Relaxed structures from a DFT study of the fcc Rh(111) / about 15 Å of melt-quenched TaN / fcc Rh(111) junction

They can include metastable forms and reference structures, such as a clean host or a free molecule. Learned potentials proposed many of the starting structures, and made any amorphous part.

The stack (N47Rh120Ta47), relaxed in r2SCAN under constraints:
214
Lattice="9.31 0 0 -4.655 8.0626 0 0 0 49" pbc="T T F"
Rh 3.103 0 6.5
Rh 7.758 0 6.5
Rh 0.776 1.344 6.5
Rh 5.431 1.344 6.5
Rh -1.552 2.688 6.5
Rh 3.103 2.688 6.5
Rh 0.776 4.031 6.5
Rh 5.431 4.031 6.5
Rh -1.552 5.375 6.5
Rh 3.103 5.375 6.5
Rh -3.879 6.719 6.5
Rh 0.776 6.719 6.5
Rh 1.552 0 8.694
Rh 6.207 0 8.694
Rh -0.776 1.344 8.694
Rh 3.879 1.344 8.694
Rh 1.552 2.688 8.694
Rh 6.207 2.688 8.694
Rh -0.776 4.031 8.694
Rh 3.879 4.031 8.694
Rh -3.103 5.375 8.694
Rh 1.552 5.375 8.694
Rh -0.776 6.719 8.694
Rh 3.879 6.719 8.694
Rh 6.977 1.342 10.848
Rh 2.331 1.34 10.868
Rh 0.004 2.683 10.851
Rh 4.653 2.692 10.855
Rh -2.324 4.034 10.853
Rh 2.328 4.028 10.864
Rh 0.003 5.375 10.852
Rh 4.649 5.38 10.87
Rh -2.322 6.721 10.878
Rh 2.322 6.714 10.852
Rh -0.001 8.055 10.866
Rh 4.652 8.058 10.863
Rh 5.394 1.346 13.032
Rh 7.759 2.675 13.028
Rh 0.772 4.014 13.035
Rh 5.434 4.048 13.032
Rh 3.108 8.058 13.026
Rh 3.091 0.008 13.107
Rh 0.779 1.319 13.062
Rh 3.103 2.686 13.07
Rh -1.549 5.381 13.063
Rh 3.101 5.368 13.072
Rh -3.867 6.728 13.071
Rh 0.755 6.717 13.068
Rh 6.254 0.045 15.202
Rh 6.223 2.663 15.224
Rh -0.762 4.04 15.194
Rh 8.505 1.35 15.325
Rh 1.533 2.697 15.303
Rh -3.054 5.379 15.315
Rh 1.59 5.358 15.256
Rh 3.83 6.742 15.296
Rh 3.898 1.374 15.38
Rh 3.928 4.07 15.36
Rh -0.747 6.751 15.449
Rh 1.574 0.041 15.494
Ta 5.148 6.607 17.449
Ta 2.534 3.552 17.471
Ta 5.618 3.833 17.454
Ta -0.907 5.173 17.534
Ta 2.03 6.805 17.453
Ta 3.29 0.167 17.627
Ta 6.807 1.48 17.572
Ta 0.345 1.798 17.608
N 1.123 5.057 17.858
N 5.258 0.183 18.028
N -1.396 3.237 18.005
N 0.763 0.152 18.597
N -2.916 5.416 18.642
N 4.245 3.206 18.774
N 3.545 6.108 18.758
N 1.193 2.954 19.273
N 3.222 0.137 19.761
Ta 3.738 8.044 19.775
N 6.875 1.482 19.879
Ta 1.507 5.185 19.861
Ta 2.973 2.177 20.03
Ta -0.841 3.06 19.966
Ta 5.365 0.103 20.086
Ta 4.929 4.879 20.205
Ta -1.547 6.083 20.19
N 6.771 4.163 20.885
N 3.128 4.273 20.912
N 4.89 6.762 21.037
N 1.98 6.926 21.231
N 0.043 4.523 21.263
N 4.612 1.842 21.382
N -0.555 1.484 21.602
Ta 6.537 2.25 21.895
N 2.135 1.915 22.117
N -1.761 6.628 22.179
Ta 1.104 0.035 22.355
Ta 0.367 6.225 22.391
Ta 3.478 6.172 22.537
Ta 0.576 3.102 22.751
Ta 3.763 3.477 22.758
Ta 3.818 0.613 22.976
Ta -2.759 4.818 23.054
N 1.981 4.794 23.099
N 5.974 0.852 23.405
N -1.538 3.093 23.451
Ta 8.089 0.819 23.789
N 4.791 4.752 24.128
N -2.462 8.003 24.22
N 3.734 2.216 24.492
N 3.143 6.851 24.486
N 1.025 3.34 24.773
Ta 5.301 6.699 24.874
Ta 1.454 5.343 24.961
Ta -1.051 6.705 25.193
Ta 5.302 1.114 25.286
Ta -0.941 3.256 25.425
Ta 1.69 1.551 25.46
N 7.354 1.384 25.716
N 0.879 7.2 25.855
Ta 4.224 3.97 25.989
Ta 2.829 7.477 26.405
N -0.328 5.057 26.577
N 3.375 0.146 26.697
N 2.585 5.28 26.784
N 5.113 5.684 26.844
N 0.182 2.188 26.921
N 2.67 2.762 26.895
N 5.399 2.644 26.992
Ta -2.402 4.653 27.515
Ta 1.058 3.856 27.699
Ta -3.23 7.528 27.693
Ta 7.649 1.88 27.874
Ta 0.039 6.904 27.871
Ta 3.895 1.602 28.01
N 4.085 7.967 28.027
N 6.119 0.191 28.139
Ta 3.754 5.643 28.503
N -0.826 3.65 28.778
N -1.95 6.272 28.843
N 1.882 0.904 29.231
N 5.239 4.407 29.215
N 2.355 4.076 29.332
N 7.413 1.688 29.948
N 0.373 6.376 29.875
N 4.414 1.598 29.994
N 3.152 6.813 30.107
Ta -0.164 0.375 30.21
Ta 6.181 0.107 30.39
Ta -0.793 4.722 30.427
Ta -1.25 7.737 30.421
Ta 5.951 2.97 30.549
Ta -3.36 5.833 30.521
Ta 2.452 2.375 30.577
Ta 1.947 5.362 30.877
Rh 0.652 2.06 32.333
Rh -3.968 7.487 32.509
Rh -1.655 3.441 32.643
Rh -1.648 6.15 32.639
Rh 7.697 0.726 32.699
Rh 3.006 3.482 32.738
Rh 5.314 4.723 32.692
Rh 0.678 7.452 32.712
Rh 2.984 0.78 32.782
Rh 5.341 2.043 32.799
Rh 0.598 4.709 32.83
Rh 3.103 6.125 32.908
Rh 1.439 0.756 34.934
Rh -0.869 2.114 34.914
Rh -3.209 6.122 34.946
Rh 6.115 0.735 34.98
Rh 3.773 2.099 35.002
Rh 1.451 3.422 34.978
Rh 6.114 3.427 34.975
Rh -0.911 4.798 34.999
Rh 3.789 4.797 35.022
Rh 1.447 6.125 34.992
Rh -0.889 7.469 34.974
Rh 3.795 7.526 35.002
Rh -0.096 0.767 37.168
Rh 4.551 0.751 37.175
Rh 2.222 2.093 37.176
Rh 6.881 2.094 37.168
Rh -0.102 3.436 37.163
Rh 4.553 3.442 37.176
Rh -2.438 4.781 37.172
Rh 2.222 4.781 37.187
Rh -0.104 6.126 37.168
Rh 4.558 6.142 37.174
Rh -2.435 7.475 37.162
Rh 2.229 7.473 37.181
Rh 3.003 0.753 39.337
Rh 7.657 0.753 39.337
Rh 0.675 2.096 39.337
Rh 5.33 2.096 39.337
Rh -1.652 3.44 39.337
Rh 3.003 3.44 39.337
Rh 0.675 4.784 39.337
Rh 5.33 4.784 39.337
Rh -1.652 6.128 39.337
Rh 3.003 6.128 39.337
Rh -3.98 7.472 39.337
Rh 0.675 7.472 39.337
Rh 1.451 0.753 41.531
Rh 6.106 0.753 41.531
Rh -0.877 2.096 41.531
Rh 3.778 2.096 41.531
Rh 1.451 3.44 41.531
Rh 6.106 3.44 41.531
Rh -0.877 4.784 41.531
Rh 3.778 4.784 41.531
Rh -3.204 6.128 41.531
Rh 1.451 6.128 41.531
Rh -0.877 7.472 41.531
Rh 3.778 7.472 41.531

The stack (N47Rh120Ta47), relaxed in r2SCAN under constraints:
214
Lattice="9.31 0 0 -4.655 8.0626 0 0 0 49" pbc="T T F"
Rh 3.103 0 6.5
Rh 7.758 0 6.5
Rh 0.776 1.344 6.5
Rh 5.431 1.344 6.5
Rh -1.552 2.688 6.5
Rh 3.103 2.688 6.5
Rh 0.776 4.031 6.5
Rh 5.431 4.031 6.5
Rh -1.552 5.375 6.5
Rh 3.103 5.375 6.5
Rh -3.879 6.719 6.5
Rh 0.776 6.719 6.5
Rh 1.552 0 8.694
Rh 6.207 0 8.694
Rh -0.776 1.344 8.694
Rh 3.879 1.344 8.694
Rh 1.552 2.688 8.694
Rh 6.207 2.688 8.694
Rh -0.776 4.031 8.694
Rh 3.879 4.031 8.694
Rh -3.103 5.375 8.694
Rh 1.552 5.375 8.694
Rh -0.776 6.719 8.694
Rh 3.879 6.719 8.694
Rh 2.336 4.027 10.834
Rh 4.658 0.005 10.869
Rh 9.304 0.003 10.869
Rh 2.325 1.331 10.859
Rh 6.982 1.341 10.872
Rh -0.004 2.684 10.861
Rh 4.666 2.678 10.87
Rh -2.315 4.039 10.879
Rh 0 5.37 10.869
Rh 4.68 5.375 10.855
Rh -2.331 6.72 10.865
Rh 2.33 6.713 10.856
Rh 3.094 2.675 13.02
Rh 0.777 4.015 13.02
Rh 3.159 5.374 12.982
Rh 0.752 6.728 13.029
Rh 3.137 0.024 13.083
Rh 0.776 1.345 13.065
Rh 5.44 1.348 13.136
Rh -1.541 2.672 13.064
Rh 5.464 4.02 13.075
Rh -1.566 5.394 13.089
Rh -3.888 6.742 13.062
Rh 3.083 8.04 13.069
Rh 3.852 4.039 15.122
Rh 1.601 5.378 15.084
Rh 1.556 0.015 15.242
Rh 8.56 1.23 15.295
Rh 1.484 2.752 15.331
Rh -0.755 4.092 15.311
Rh 1.521 8.026 15.324
Rh 3.79 1.4 15.399
Rh 6.268 2.737 15.374
Rh 6.093 5.431 15.384
Rh -0.855 6.719 15.359
Rh 3.786 6.685 15.584
N 3.627 2.432 17.3
Ta 0.7 5.39 17.278
Ta 5.381 1.31 17.435
Ta -0.401 2.446 17.376
Ta -2.217 4.817 17.482
N 6.933 2.575 17.595
Ta -4.048 7.534 17.555
Ta 3.811 4.464 17.658
N 1.073 7.39 17.812
N 0.98 1.258 18.387
N 5.506 4.253 18.631
N -2.607 6.568 18.652
N 2.034 5.055 18.762
Ta 2.833 7.127 18.905
Ta -0.72 7.171 18.89
Ta 2.811 1.92 18.994
N 4.627 1.205 19.543
Ta -0.113 4.26 19.901
N 7.233 0.789 19.997
Ta 6.41 2.834 19.97
Ta 5.38 5.792 20.106
Ta -0.163 1.442 20.154
N 1.548 2.803 20.494
Ta 2.864 4.454 20.539
N 0.222 6.366 20.579
N -1.997 4.521 20.849
N 3.423 6.378 20.758
N 4.771 3.959 20.953
Ta 5.465 0.244 21.219
N -3.364 6.937 21.749
Ta -1.432 6.22 21.813
N 6.053 2.121 22.032
N 3.656 0.268 22.224
N -0.138 1.266 22.263
Ta 3.915 7.459 22.434
Ta 1.188 2.928 22.499
Ta -1.562 3.12 22.661
N 2.759 4.271 22.678
Ta 4.709 3.57 22.915
N 1.95 7.433 23.136
Ta 1.876 0.276 23.203
N 0.057 4.141 23.877
Ta 4.853 0.114 23.991
N 6.076 4.417 24.079
Ta 1.663 5.49 24.055
N 4.423 2.148 24.319
N 4.876 7.33 24.312
N 7.63 2.029 24.475
Ta -1.47 5.482 24.58
N 1.41 1.778 24.65
N -1.59 7.65 24.93
Ta 2.924 7.974 25.167
N 2.928 4.493 25.312
Ta 6.106 2.656 25.637
Ta -0.126 2.96 25.6
Ta 2.951 2.588 25.68
Ta 4.711 5.569 25.661
N 5.797 0.606 25.937
Ta -3.407 8.05 26.033
N -0.204 4.99 26.34
Ta -0.02 7.03 26.478
N 8.613 0.978 26.59
N -2.74 6.134 26.635
Ta 1.898 5.125 26.972
N 4.226 2.32 27.192
N 1.356 3.065 27.27
Ta -1.861 4.454 27.484
N 4.003 5.417 27.641
N 6.652 2.586 27.876
Ta 3.609 7.348 27.883
N 3.73 -0.001 28.003
N 1.617 6.95 28.024
N 1.026 0.356 28.096
Ta 5.518 0.924 28.221
Ta -0.349 2.054 28.385
Ta 4.837 3.785 28.43
Ta 2.585 1.786 28.496
Ta -2.382 6.93 28.724
N -0.871 3.601 29.618
N 8.135 0.539 29.705
N 2.995 3.612 29.765
N 2.637 0.591 30.249
N 5.523 0.73 30.308
N 5.628 3.576 30.348
N -3.665 6.413 30.271
Ta 1.1 3.784 30.615
Ta -2.068 4.919 30.723
Ta 0.67 0.355 30.849
Ta 7.126 2.063 30.84
N 0.627 5.751 30.796
Ta 2.175 7.165 30.869
Ta 4.094 2.179 30.976
Ta 4.255 5.15 30.988
Ta -0.631 7.402 31.143
Rh 1.065 2.335 32.706
Rh 8.034 0.978 32.925
Rh -1.304 3.655 32.924
Rh 1.022 5.063 32.923
Rh 3.393 6.394 33.031
Rh 3.396 3.662 33.075
Rh 3.392 0.986 33.216
Rh 5.734 2.311 33.187
Rh 5.723 5.01 33.191
Rh -1.359 6.28 33.159
Rh -3.595 7.722 33.202
Rh 1.081 7.72 33.231
Rh 1.803 3.674 35.244
Rh 1.81 0.995 35.348
Rh -0.488 2.311 35.261
Rh -0.484 4.989 35.323
Rh 6.489 0.984 35.375
Rh 4.145 2.329 35.385
Rh 6.492 3.659 35.36
Rh 4.14 4.999 35.351
Rh -2.844 6.348 35.402
Rh 1.833 6.341 35.351
Rh -0.507 7.683 35.393
Rh 4.151 7.695 35.353
Rh 0.27 0.979 37.544
Rh 2.587 2.323 37.533
Rh 7.272 2.317 37.539
Rh 0.275 3.655 37.522
Rh 4.929 3.659 37.549
Rh 2.594 5.002 37.529
Rh 2.605 7.694 37.541
Rh 4.928 0.975 37.56
Rh -2.041 4.991 37.551
Rh 0.276 6.34 37.551
Rh 4.924 6.344 37.559
Rh -2.058 7.69 37.557
Rh 3.378 0.973 39.709
Rh 8.033 0.973 39.709
Rh 1.05 2.317 39.709
Rh 5.705 2.317 39.709
Rh -1.277 3.661 39.709
Rh 3.378 3.661 39.709
Rh 1.05 5.004 39.709
Rh 5.705 5.004 39.709
Rh -1.277 6.348 39.709
Rh 3.378 6.348 39.709
Rh -3.605 7.692 39.709
Rh 1.05 7.692 39.709
Rh 1.826 0.973 41.903
Rh 6.481 0.973 41.903
Rh -0.501 2.317 41.903
Rh 4.154 2.317 41.903
Rh 1.826 3.661 41.903
Rh 6.481 3.661 41.903
Rh -0.501 5.004 41.903
Rh 4.154 5.004 41.903
Rh -2.829 6.348 41.903
Rh 1.826 6.348 41.903
Rh -0.501 7.692 41.903
Rh 4.154 7.692 41.903

The stack (N47Rh120Ta47), relaxed in r2SCAN under constraints:
214
Lattice="9.31 0 0 -4.655 8.0626 0 0 0 49" pbc="T T F"
Rh 3.103 0 6.5
Rh 7.758 0 6.5
Rh 0.776 1.344 6.5
Rh 5.431 1.344 6.5
Rh -1.552 2.688 6.5
Rh 3.103 2.688 6.5
Rh 0.776 4.031 6.5
Rh 5.431 4.031 6.5
Rh -1.552 5.375 6.5
Rh 3.103 5.375 6.5
Rh -3.879 6.719 6.5
Rh 0.776 6.719 6.5
Rh 1.552 0 8.694
Rh 6.207 0 8.694
Rh -0.776 1.344 8.694
Rh 3.879 1.344 8.694
Rh 1.552 2.688 8.694
Rh 6.207 2.688 8.694
Rh -0.776 4.031 8.694
Rh 3.879 4.031 8.694
Rh -3.103 5.375 8.694
Rh 1.552 5.375 8.694
Rh -0.776 6.719 8.694
Rh 3.879 6.719 8.694
Rh 9.302 0.009 10.846
Rh -0.003 2.696 10.844
Rh 2.331 1.348 10.857
Rh 6.978 1.339 10.854
Rh 4.655 2.687 10.855
Rh -2.327 4.039 10.852
Rh 2.33 4.044 10.868
Rh 0.001 5.385 10.862
Rh 4.657 5.378 10.863
Rh -2.326 6.73 10.851
Rh 2.325 6.715 10.885
Rh 0.005 8.053 10.867
Rh 5.418 1.317 13.039
Rh 0.763 1.352 13.034
Rh 3.104 2.693 13.047
Rh 7.757 2.671 13.015
Rh 5.43 4.008 13.037
Rh 0.794 4.051 13.038
Rh -1.557 5.417 13.032
Rh 5.4 6.738 13.025
Rh 3.11 0.003 13.059
Rh 7.738 0.007 13.069
Rh 3.109 5.365 13.12
Rh 0.803 6.7 13.139
Rh -0.819 4.015 15.127
Rh 6.276 2.577 15.236
Rh -3.074 5.41 15.203
Rh -3.087 8.048 15.232
Rh 3.911 1.305 15.282
Rh 1.482 2.643 15.257
Rh 3.933 3.962 15.343
Rh 3.867 6.742 15.286
Rh -0.746 1.345 15.421
Rh -0.73 6.738 15.415
Rh 1.599 5.272 15.568
Rh 1.551 8.033 15.564
Ta 6.506 4.044 17.248
Ta 2.775 2.48 17.449
Ta -0.032 3.305 17.418
Ta -2.645 6.986 17.418
N 4.479 3.626 17.45
Ta 3.911 5.591 17.584
Ta 7.841 0.493 17.699
Ta 0.717 6.056 17.737
Ta 4.679 0.539 17.777
N -1.272 5.266 17.908
N 4.824 7.375 18.143
N 2.644 0.612 18.27
N -0.543 1.953 18.779
N 6.26 1.274 18.889
N 2.452 6.589 18.899
N 0.732 4.379 19.133
N -0.314 7.109 19.431
Ta 4.927 2.896 19.499
N 2.865 2.818 19.587
N 6.728 3.962 19.728
N 4.415 5.094 19.666
Ta -0.968 5.157 20.045
Ta 0.948 2.451 20.147
Ta 4.287 7.12 20.142
Ta 2.466 4.842 20.258
Ta 3.144 0.793 20.403
Ta 1.283 7.817 20.51
N 1.138 0.255 20.579
Ta 7.417 2.08 20.563
N -0.42 3.462 21.341
Ta 5.517 4.835 21.41
N 1.067 5.815 21.58
N 7.865 0.163 21.693
N 4.522 0.255 21.861
N -1.93 5.639 21.921
N 2.073 1.962 21.954
N 3.344 4.384 22.242
Ta 5.109 2.205 22.326
Ta 0.708 0.558 22.568
Ta 1.383 3.766 22.653
Ta 2.903 6.33 22.77
Ta -0.341 6.548 22.982
Ta -1.489 3.784 23.162
N 5.728 4.064 23.407
N -0.245 2.151 23.504
N -2.403 7.907 23.735
Ta -3.253 6.081 24.029
N 4.246 1.826 24.112
N 4.278 7.338 24.094
N 1.278 7.394 24.075
Ta 7.572 0.828 24.164
N -1.281 5.543 24.604
N 1.998 3.387 24.734
Ta 4.06 3.814 24.705
Ta 2.606 1.251 25.146
Ta 0.942 5.315 25.124
Ta 0.139 2.585 25.493
Ta 5.291 0.678 25.614
N 6.789 2.222 25.778
N 5.409 5.288 25.821
Ta 3.671 6.43 25.854
Ta -2.034 4.228 26.206
N 4.14 2.652 26.439
N -1.255 7.969 26.427
N -0.085 4.33 26.829
N 2.013 5.738 26.913
N 1.619 1.963 26.988
Ta 7.799 0.941 27.203
Ta -0.151 6.512 27.44
Ta 2.715 3.769 27.481
N 4.512 7.401 27.515
N 5.781 0.345 27.613
N -2.02 5.881 27.821
Ta -2.747 8.049 27.94
Ta 5.446 2.548 27.953
Ta 5.321 5.456 28.128
Ta 0.205 2.73 28.393
Ta 2.577 6.76 28.608
N 0.671 6.237 29.387
N 0.898 1.069 29.488
N 6.166 4.14 29.548
N -1.383 7.837 29.49
N 2.486 3.435 29.578
N 3.963 5.815 29.728
N 7.41 0.395 29.784
N 4.902 1.967 29.864
N -0.621 3.835 29.871
Ta -1.776 5.748 30.122
Ta 0.564 8.043 30.401
Ta 2.661 1.513 30.46
Ta 7.082 2.437 30.465
Ta 4.642 7.633 30.528
Ta 4.392 3.941 30.563
Ta 1.111 4.619 30.586
Rh -3.251 6.255 32.342
Rh -0.93 7.629 32.436
Rh 1.385 0.882 32.642
Rh -0.945 4.961 32.574
Rh 1.386 6.317 32.623
Rh 6.071 0.895 32.707
Rh -0.94 2.239 32.68
Rh 3.688 2.27 32.731
Rh 6.03 3.574 32.679
Rh 1.367 3.547 32.761
Rh 3.679 4.962 32.763
Rh 3.714 7.617 32.812
Rh -0.19 6.282 34.845
Rh -0.176 0.904 34.947
Rh 4.476 0.898 34.891
Rh 6.813 2.259 34.925
Rh -0.19 3.6 34.921
Rh 4.477 3.607 34.94
Rh -2.507 4.944 34.872
Rh 2.135 4.931 34.94
Rh 4.495 6.281 34.936
Rh -2.51 7.61 34.85
Rh 2.159 2.224 34.958
Rh 2.131 7.626 34.955
Rh 2.926 0.889 37.106
Rh 7.572 0.907 37.128
Rh 0.599 2.245 37.116
Rh 5.249 2.246 37.1
Rh -1.732 3.598 37.112
Rh 2.921 3.593 37.122
Rh 0.585 4.939 37.107
Rh 5.258 4.94 37.109
Rh -1.731 6.28 37.085
Rh 2.917 6.279 37.12
Rh -4.056 7.622 37.116
Rh 0.581 7.617 37.107
Rh 1.372 0.903 39.276
Rh 6.027 0.903 39.276
Rh -0.955 2.247 39.276
Rh 3.7 2.247 39.276
Rh 1.372 3.591 39.276
Rh 6.027 3.591 39.276
Rh -0.955 4.935 39.276
Rh 3.7 4.935 39.276
Rh -3.283 6.279 39.276
Rh 1.372 6.279 39.276
Rh -0.955 7.622 39.276
Rh 3.7 7.622 39.276
Rh -0.18 0.903 41.47
Rh 4.475 0.903 41.47
Rh 2.148 2.247 41.47
Rh 6.803 2.247 41.47
Rh -0.18 3.591 41.47
Rh 4.475 3.591 41.47
Rh -2.507 4.935 41.47
Rh 2.148 4.935 41.47
Rh -0.18 6.279 41.47
Rh 4.475 6.279 41.47
Rh -2.507 7.622 41.47
Rh 2.148 7.622 41.47

One of the parted halves (N47Rh72Ta47), relaxed in r2SCAN with the first 24 atoms held:
166
Lattice="9.31 0 0 -4.655 8.0626 0 0 0 49" pbc="T T F"
Rh 3.103 0 6.5
Rh 7.758 0 6.5
Rh 0.776 1.344 6.5
Rh 5.431 1.344 6.5
Rh -1.552 2.688 6.5
Rh 3.103 2.688 6.5
Rh 0.776 4.031 6.5
Rh 5.431 4.031 6.5
Rh -1.552 5.375 6.5
Rh 3.103 5.375 6.5
Rh -3.879 6.719 6.5
Rh 0.776 6.719 6.5
Rh 1.552 0 8.694
Rh 6.207 0 8.694
Rh -0.776 1.344 8.694
Rh 3.879 1.344 8.694
Rh 1.552 2.688 8.694
Rh 6.207 2.688 8.694
Rh -0.776 4.031 8.694
Rh 3.879 4.031 8.694
Rh -3.103 5.375 8.694
Rh 1.552 5.375 8.694
Rh -0.776 6.719 8.694
Rh 3.879 6.719 8.694
Rh 6.977 1.342 10.848
Rh 2.331 1.34 10.868
Rh 0.004 2.683 10.85
Rh 4.653 2.691 10.855
Rh -2.323 4.034 10.853
Rh 2.329 4.028 10.864
Rh 0.004 5.375 10.852
Rh 4.649 5.379 10.87
Rh -2.322 6.721 10.878
Rh 2.322 6.714 10.852
Rh -0.001 8.054 10.866
Rh 4.653 8.058 10.863
Rh 5.395 1.345 13.032
Rh 7.76 2.675 13.027
Rh 0.773 4.014 13.034
Rh 5.434 4.047 13.032
Rh 3.109 8.057 13.026
Rh 3.092 0.008 13.107
Rh 0.78 1.318 13.061
Rh 3.104 2.686 13.07
Rh -1.549 5.381 13.062
Rh 3.102 5.368 13.072
Rh -3.867 6.727 13.071
Rh 0.755 6.717 13.068
Rh 6.255 0.043 15.202
Rh 6.225 2.661 15.223
Rh -0.761 4.039 15.193
Rh 8.506 1.349 15.323
Rh 1.534 2.696 15.301
Rh -3.053 5.378 15.314
Rh 1.591 5.358 15.255
Rh 3.831 6.741 15.296
Rh 3.9 1.374 15.381
Rh 3.929 4.07 15.361
Rh -0.746 6.749 15.449
Rh 1.575 0.04 15.493
Ta 5.15 6.604 17.449
Ta 2.535 3.545 17.471
Ta 5.619 3.829 17.454
Ta -0.905 5.169 17.534
Ta 2.031 6.8 17.452
Ta 3.29 0.163 17.626
Ta 6.805 1.475 17.572
Ta 0.344 1.794 17.606
N 1.125 5.052 17.859
N 5.258 0.176 18.029
N -1.396 3.233 18.004
N 0.764 0.149 18.597
N -2.915 5.411 18.642
N 4.246 3.202 18.775
N 3.548 6.105 18.757
N 1.194 2.949 19.273
N 3.223 0.132 19.762
Ta 3.741 8.04 19.775
N 6.875 1.477 19.877
Ta 1.508 5.179 19.861
Ta 2.973 2.17 20.031
Ta -0.841 3.055 19.965
Ta 5.366 0.098 20.087
Ta 4.929 4.873 20.206
Ta -1.547 6.078 20.188
N 6.772 4.158 20.884
N 3.129 4.267 20.913
N 4.891 6.756 21.036
N 1.98 6.921 21.231
N 0.045 4.516 21.263
N 4.612 1.837 21.382
N -0.554 1.479 21.6
Ta 6.538 2.246 21.894
N 2.136 1.906 22.115
N -1.759 6.622 22.18
Ta 1.106 0.025 22.357
Ta 0.368 6.218 22.39
Ta 3.476 6.169 22.532
Ta 0.577 3.092 22.746
Ta 3.764 3.473 22.762
Ta 3.819 0.606 22.976
Ta -2.758 4.812 23.054
N 1.982 4.791 23.099
N 5.974 0.843 23.402
N -1.537 3.088 23.451
Ta 8.088 0.814 23.786
N 4.803 4.732 24.143
N -2.459 7.997 24.222
N 3.733 2.208 24.494
N 3.15 6.841 24.487
N 1.035 3.33 24.765
Ta 5.305 6.694 24.874
Ta 1.463 5.331 24.966
Ta -1.043 6.693 25.194
Ta 5.302 1.105 25.283
Ta -0.925 3.264 25.423
Ta 1.697 1.55 25.465
N 7.357 1.383 25.705
N 0.886 7.189 25.848
Ta 4.228 3.969 25.997
Ta 2.834 7.48 26.406
N -0.314 5.047 26.582
N 3.384 0.131 26.686
N 2.576 5.282 26.818
N 0.182 2.199 26.919
N 2.673 2.766 26.91
N 5.108 5.679 26.857
N 5.402 2.643 26.984
Ta -2.391 4.659 27.524
Ta 1.061 3.861 27.737
Ta -3.242 7.538 27.68
Ta 7.636 1.897 27.852
Ta 0.051 6.879 27.883
Ta 3.894 1.581 27.995
N 4.078 7.981 28.014
N 6.112 0.186 28.116
Ta 3.72 5.645 28.532
N -0.794 3.652 28.789
N -1.936 6.294 28.81
N 1.894 0.917 29.214
N 5.238 4.407 29.211
N 2.317 4.14 29.425
N 7.393 1.695 29.898
N 0.417 6.31 29.898
N 4.414 1.607 29.962
N 3.137 6.821 30.085
Ta 9.087 0.38 30.199
Ta 6.157 0.101 30.379
Ta -1.205 7.731 30.426
Ta -0.727 4.667 30.489
Ta -3.315 5.827 30.454
Ta 2.472 2.393 30.559
Ta 5.94 2.96 30.567
Ta 2.097 5.408 31.141
Rh 0.634 2.105 32.217
Rh -3.969 7.487 32.384
Rh 7.688 0.69 32.5
Rh -1.662 6.155 32.535
Rh 2.97 0.775 32.647
Rh -1.676 3.429 32.572
Rh 5.317 4.738 32.587
Rh 5.356 2.027 32.739
Rh 3.034 3.483 32.725
Rh 0.696 7.437 32.679
Rh 0.552 4.724 32.89
Rh 3.134 6.193 33.154
